Relaxed surfaces of SrMo5O8 (P21/c)

Miller indices refer to the conventional cell with roughly a = 7.6 Å, b = 9.2 Å, c = 10.0 Å, beta = 109.3°. A slab's termination, or an adsorbate's site, needn't be the most stable one. Unless it was free, the lattice is the bulk crystal's, which may come from another functional.

A (011) slab with CO added as an adsorbate (CMo40O65Sr8), relaxed in RPBE with the first 85 atoms held:
114
Lattice="7.6432 0 0 3.3292 13.3809 0 0 0 29.2322" pbc="T T F"
O 4.526 12.878 6.906
Sr 3.849 10.299 6.973
O 8.996 5.954 7.186
Sr 5.27 2.916 7.523
O 9.671 8.728 7.553
O 4.168 5.351 7.748
O 7.399 12.394 7.673
O 7.773 2.081 7.761
Mo 2.782 6.963 7.791
O 4.613 8.003 8.038
Mo 7.594 0.251 8.093
O 3.002 1.58 8.264
O 10.08 11.758 8.294
O 6.749 4.665 8.533
Mo 5.759 6.418 8.554
Mo 5.825 12.937 8.621
O 7.321 7.681 8.748
O 5.226 10.929 8.734
O 5.658 0.909 8.946
Mo 8.439 5.833 9.143
O 1.884 4.075 9.244
Mo 8.368 12.305 9.421
Mo 1.388 2.052 9.531
Mo 9.067 8.515 9.501
O 7.96 10.338 9.575
O 4.596 3.368 9.827
Mo 3.522 5.161 9.766
Mo 3.706 11.604 10.003
Mo 3.845 1.351 10.134
O 3 9.591 10.104
Mo 4.11 7.84 10.162
Mo 6.107 4.498 10.517
Mo 6.231 10.983 10.527
O 7.328 2.664 10.616
Mo 6.864 0.649 10.717
O 5.734 8.939 10.8
Mo 6.759 7.173 10.869
O 7.917 5.375 11.156
O 9.612 12.023 11.216
Mo 1.841 0.009 11.414
O 2.374 2.024 11.403
O 8.453 8.251 11.445
Mo 2.06 6.58 11.544
O 3.018 4.761 11.739
O 5.116 1.261 11.8
O 4.655 11.385 11.816
Mo 7.759 12.72 12.021
Mo 4.575 6.034 12.189
O 3.552 7.874 12.16
O 7.335 10.845 12.295
O 5.67 4.246 12.358
O 0.219 0.611 12.515
O 6.279 7.039 12.842
Sr 9.607 10.009 13.038
Sr 7.957 3.367 13.137
O 6.265 13.333 13.169
Sr 4 2.831 13.595
O 9.021 6.245 13.563
Sr 5.679 9.57 13.694
O 9.008 12.54 13.89
O 4.095 5.587 14.217
O 6.287 1.952 14.374
O 7.952 8.733 14.437
Mo 7.382 0.164 14.544
O 4.091 11.705 14.572
Mo 7.527 6.859 14.711
O 6.841 4.937 14.932
O 2.988 8.194 14.917
O 1.296 1.437 14.994
Mo 5.583 12.999 15.188
O 1.94 4.174 15.329
Mo 2.473 6.189 15.318
O 6.833 11.328 15.287
O 5.674 7.556 15.516
O 4.04 0.823 15.576
O 9.553 10.64 15.932
Mo 8.528 12.406 15.863
Mo 5.093 5.549 16.015
O 4.629 3.534 16.116
Mo 5.85 1.7 16.215
Mo 9.056 8.596 16.205
Mo 8.112 4.847 16.598
O 4.643 9.988 16.628
Mo 3.533 11.739 16.57
Mo 3.938 7.975 16.729
O 7.329 2.862 16.885
Mo 0.776 1.097 16.965
Mo 2.928 4.162 17.202
O 7.345 9.253 17.166
Mo 6.931 7.297 17.32
Mo 6.176 11.109 17.31
O 2.418 2.17 17.473
Mo 3.359 0.381 17.67
O 6.293 5.309 17.778
O 7.957 12.047 17.913
O 2.428 8.628 18
Mo 1.82 6.643 18.11
O 5.175 1.446 18.19
Mo 9.736 13.165 18.265
O 5.208 7.829 18.437
O 1.312 4.629 18.463
O 2.951 11.336 18.521
Mo 4.357 5.966 18.645
O 7.805 1.138 18.956
O 4.167 4.125 18.956
Mo 4.555 12.659 19.029
O 7.883 7.189 19.057
O 5.675 10.839 19.122
Sr 6.585 3.283 19.232
O 2.94 0.263 19.507
O 3.113 6.701 19.826
Sr 3.828 9.331 19.776
C 3.962 12.528 21.041
O 3.632 12.474 22.159

A (011) slab with CO added as an adsorbate (CMo40O65Sr8), relaxed in RPBE with the first 85 atoms held:
114
Lattice="7.6432 0 0 3.3292 13.3809 0 0 0 29.2322" pbc="T T F"
O 4.526 12.878 6.906
Sr 3.849 10.299 6.973
O 8.996 5.954 7.186
Sr 5.27 2.916 7.523
O 9.671 8.728 7.553
O 4.168 5.351 7.748
O 7.399 12.394 7.673
O 7.773 2.081 7.761
Mo 2.782 6.963 7.791
O 4.613 8.003 8.038
Mo 7.594 0.251 8.093
O 3.002 1.58 8.264
O 10.08 11.758 8.294
O 6.749 4.665 8.533
Mo 5.759 6.418 8.554
Mo 5.825 12.937 8.621
O 7.321 7.681 8.748
O 5.226 10.929 8.734
O 5.658 0.909 8.946
Mo 8.439 5.833 9.143
O 1.884 4.075 9.244
Mo 8.368 12.305 9.421
Mo 1.388 2.052 9.531
Mo 9.067 8.515 9.501
O 7.96 10.338 9.575
O 4.596 3.368 9.827
Mo 3.522 5.161 9.766
Mo 3.706 11.604 10.003
Mo 3.845 1.351 10.134
O 3 9.591 10.104
Mo 4.11 7.84 10.162
Mo 6.107 4.498 10.517
Mo 6.231 10.983 10.527
O 7.328 2.664 10.616
Mo 6.864 0.649 10.717
O 5.734 8.939 10.8
Mo 6.759 7.173 10.869
O 7.917 5.375 11.156
O 9.612 12.023 11.216
Mo 1.841 0.009 11.414
O 2.374 2.024 11.403
O 8.453 8.251 11.445
Mo 2.06 6.58 11.544
O 3.018 4.761 11.739
O 5.116 1.261 11.8
O 4.655 11.385 11.816
Mo 7.759 12.72 12.021
Mo 4.575 6.034 12.189
O 3.552 7.874 12.16
O 7.335 10.845 12.295
O 5.67 4.246 12.358
O 0.219 0.611 12.515
O 6.279 7.039 12.842
Sr 9.607 10.009 13.038
Sr 7.957 3.367 13.137
O 6.265 13.333 13.169
Sr 4 2.831 13.595
O 9.021 6.245 13.563
Sr 5.679 9.57 13.694
O 9.008 12.54 13.89
O 4.095 5.587 14.217
O 6.287 1.952 14.374
O 7.952 8.733 14.437
Mo 7.382 0.164 14.544
O 4.091 11.705 14.572
Mo 7.527 6.859 14.711
O 6.841 4.937 14.932
O 2.988 8.194 14.917
O 1.296 1.437 14.994
Mo 5.583 12.999 15.188
O 1.94 4.174 15.329
Mo 2.473 6.189 15.318
O 6.833 11.328 15.287
O 5.674 7.556 15.516
O 4.04 0.823 15.576
O 9.553 10.64 15.932
Mo 8.528 12.406 15.863
Mo 5.093 5.549 16.015
O 4.629 3.534 16.116
Mo 5.85 1.7 16.215
Mo 9.056 8.596 16.205
Mo 8.112 4.847 16.598
O 4.643 9.988 16.628
Mo 3.533 11.739 16.57
Mo 3.938 7.975 16.729
O 7.36 2.818 16.919
Mo 0.797 1.044 16.973
Mo 2.932 4.182 17.199
O 7.342 9.227 17.194
Mo 6.216 11.068 17.237
Mo 6.87 7.271 17.282
O 2.428 2.131 17.494
Mo 3.509 0.37 17.587
O 6.325 5.226 17.654
O 2.399 8.626 18.019
O 7.962 11.903 17.984
Mo 1.869 6.615 18.098
O 5.202 1.524 18.198
Mo 9.528 13.16 18.177
O 5.208 7.919 18.371
O 1.345 4.639 18.464
Mo 4.505 5.98 18.676
O 3.028 11.571 18.693
Mo 4.858 12.618 18.944
O 7.786 0.837 18.987
O 4.221 4.149 18.963
O 5.617 10.855 19.182
Sr 6.678 3.272 19.332
O 7.511 6.954 19.309
O 2.958 0.244 19.545
O 3.15 6.707 19.774
Sr 3.805 9.284 19.779
C 6.578 6.172 19.956
O 6.928 5.416 20.878

A (011) slab with H2O added as an adsorbate (H2Mo40O65Sr8), relaxed in RPBE with the first 85 atoms held:
115
Lattice="7.6432 0 0 3.3292 13.3809 0 0 0 29.2322" pbc="T T F"
O 4.526 12.878 6.906
Sr 3.849 10.299 6.973
O 8.996 5.954 7.186
Sr 5.27 2.916 7.523
O 9.671 8.728 7.553
O 4.168 5.351 7.748
O 7.399 12.394 7.673
O 7.773 2.081 7.761
Mo 2.782 6.963 7.791
O 4.613 8.003 8.038
Mo 7.594 0.251 8.093
O 3.002 1.58 8.264
O 10.08 11.758 8.294
O 6.749 4.665 8.533
Mo 5.759 6.418 8.554
Mo 5.825 12.937 8.621
O 7.321 7.681 8.748
O 5.226 10.929 8.734
O 5.658 0.909 8.946
Mo 8.439 5.833 9.143
O 1.884 4.075 9.244
Mo 8.368 12.305 9.421
Mo 1.388 2.052 9.531
Mo 9.067 8.515 9.501
O 7.96 10.338 9.575
O 4.596 3.368 9.827
Mo 3.522 5.161 9.766
Mo 3.706 11.604 10.003
Mo 3.845 1.351 10.134
O 3 9.591 10.104
Mo 4.11 7.84 10.162
Mo 6.107 4.498 10.517
Mo 6.231 10.983 10.527
O 7.328 2.664 10.616
Mo 6.864 0.649 10.717
O 5.734 8.939 10.8
Mo 6.759 7.173 10.869
O 7.917 5.375 11.156
O 9.612 12.023 11.216
Mo 1.841 0.009 11.414
O 2.374 2.024 11.403
O 8.453 8.251 11.445
Mo 2.06 6.58 11.544
O 3.018 4.761 11.739
O 5.116 1.261 11.8
O 4.655 11.385 11.816
Mo 7.759 12.72 12.021
Mo 4.575 6.034 12.189
O 3.552 7.874 12.16
O 7.335 10.845 12.295
O 5.67 4.246 12.358
O 0.219 0.611 12.515
O 6.279 7.039 12.842
Sr 9.607 10.009 13.038
Sr 7.957 3.367 13.137
O 6.265 13.333 13.169
Sr 4 2.831 13.595
O 9.021 6.245 13.563
Sr 5.679 9.57 13.694
O 9.008 12.54 13.89
O 4.095 5.587 14.217
O 6.287 1.952 14.374
O 7.952 8.733 14.437
Mo 7.382 0.164 14.544
O 4.091 11.705 14.572
Mo 7.527 6.859 14.711
O 6.841 4.937 14.932
O 2.988 8.194 14.917
O 1.296 1.437 14.994
Mo 5.583 12.999 15.188
O 1.94 4.174 15.329
Mo 2.473 6.189 15.318
O 6.833 11.328 15.287
O 5.674 7.556 15.516
O 4.04 0.823 15.576
O 9.553 10.64 15.932
Mo 8.528 12.406 15.863
Mo 5.093 5.549 16.015
O 4.629 3.534 16.116
Mo 5.85 1.7 16.215
Mo 9.056 8.596 16.205
Mo 8.112 4.847 16.598
O 4.643 9.988 16.628
Mo 3.533 11.739 16.57
Mo 3.938 7.975 16.729
O 7.349 2.829 16.922
Mo 0.79 1.046 16.974
Mo 2.919 4.165 17.195
O 7.332 9.241 17.16
Mo 6.219 11.071 17.233
Mo 6.896 7.283 17.28
O 2.422 2.124 17.488
Mo 3.507 0.368 17.587
O 6.309 5.281 17.735
O 2.419 8.638 18.007
O 7.963 11.905 17.986
Mo 1.88 6.627 18.081
O 5.201 1.522 18.198
Mo 9.53 13.162 18.178
O 5.217 7.83 18.426
O 1.315 4.658 18.475
Mo 4.424 5.902 18.677
O 3.028 11.571 18.693
O 4.113 4.062 18.898
Mo 4.855 12.621 18.941
O 7.784 0.837 18.986
O 7.853 7.279 19.175
O 5.618 10.857 19.181
Sr 6.595 3.364 19.313
O 2.956 0.246 19.546
O 3.101 6.669 19.794
H 7.363 6.666 19.773
Sr 3.82 9.274 19.755
O 5.847 5.583 20.379
H 5.363 5.693 21.212

A (011) slab with H2O added as an adsorbate (H2Mo40O65Sr8), relaxed in RPBE with the first 85 atoms held:
115
Lattice="7.6432 0 0 3.3292 13.3809 0 0 0 29.2322" pbc="T T F"
O 4.526 12.878 6.906
Sr 3.849 10.299 6.973
O 8.996 5.954 7.186
Sr 5.27 2.916 7.523
O 9.671 8.728 7.553
O 4.168 5.351 7.748
O 7.399 12.394 7.673
O 7.773 2.081 7.761
Mo 2.782 6.963 7.791
O 4.613 8.003 8.038
Mo 7.594 0.251 8.093
O 3.002 1.58 8.264
O 10.08 11.758 8.294
O 6.749 4.665 8.533
Mo 5.759 6.418 8.554
Mo 5.825 12.937 8.621
O 7.321 7.681 8.748
O 5.226 10.929 8.734
O 5.658 0.909 8.946
Mo 8.439 5.833 9.143
O 1.884 4.075 9.244
Mo 8.368 12.305 9.421
Mo 1.388 2.052 9.531
Mo 9.067 8.515 9.501
O 7.96 10.338 9.575
O 4.596 3.368 9.827
Mo 3.522 5.161 9.766
Mo 3.706 11.604 10.003
Mo 3.845 1.351 10.134
O 3 9.591 10.104
Mo 4.11 7.84 10.162
Mo 6.107 4.498 10.517
Mo 6.231 10.983 10.527
O 7.328 2.664 10.616
Mo 6.864 0.649 10.717
O 5.734 8.939 10.8
Mo 6.759 7.173 10.869
O 7.917 5.375 11.156
O 9.612 12.023 11.216
Mo 1.841 0.009 11.414
O 2.374 2.024 11.403
O 8.453 8.251 11.445
Mo 2.06 6.58 11.544
O 3.018 4.761 11.739
O 5.116 1.261 11.8
O 4.655 11.385 11.816
Mo 7.759 12.72 12.021
Mo 4.575 6.034 12.189
O 3.552 7.874 12.16
O 7.335 10.845 12.295
O 5.67 4.246 12.358
O 0.219 0.611 12.515
O 6.279 7.039 12.842
Sr 9.607 10.009 13.038
Sr 7.957 3.367 13.137
O 6.265 13.333 13.169
Sr 4 2.831 13.595
O 9.021 6.245 13.563
Sr 5.679 9.57 13.694
O 9.008 12.54 13.89
O 4.095 5.587 14.217
O 6.287 1.952 14.374
O 7.952 8.733 14.437
Mo 7.382 0.164 14.544
O 4.091 11.705 14.572
Mo 7.527 6.859 14.711
O 6.841 4.937 14.932
O 2.988 8.194 14.917
O 1.296 1.437 14.994
Mo 5.583 12.999 15.188
O 1.94 4.174 15.329
Mo 2.473 6.189 15.318
O 6.833 11.328 15.287
O 5.674 7.556 15.516
O 4.04 0.823 15.576
O 9.553 10.64 15.932
Mo 8.528 12.406 15.863
Mo 5.093 5.549 16.015
O 4.629 3.534 16.116
Mo 5.85 1.7 16.215
Mo 9.056 8.596 16.205
Mo 8.112 4.847 16.598
O 4.643 9.988 16.628
Mo 3.533 11.739 16.57
Mo 3.938 7.975 16.729
O 7.36 2.829 16.907
Mo 0.793 1.035 16.967
Mo 2.927 4.145 17.2
O 7.327 9.243 17.169
Mo 6.211 11.062 17.233
Mo 6.911 7.278 17.314
O 2.429 2.124 17.49
Mo 3.513 0.364 17.591
O 6.304 5.292 17.789
O 2.428 8.639 17.988
O 7.962 11.899 17.99
Mo 1.831 6.632 18.097
O 5.205 1.535 18.198
Mo 9.526 13.166 18.174
O 5.195 7.818 18.449
O 1.311 4.619 18.469
Mo 4.366 5.947 18.636
O 3.024 11.582 18.683
Mo 4.859 12.604 18.943
O 7.788 0.845 18.981
O 4.194 4.117 18.971
O 7.896 7.213 19.079
Sr 6.69 3.278 19.216
O 5.604 10.841 19.182
O 2.957 0.239 19.546
O 3.097 6.672 19.809
Sr 3.664 9.281 19.854
H 8.384 8.528 20.185
H 8.249 10.048 20.349
O 8.756 9.299 20.707
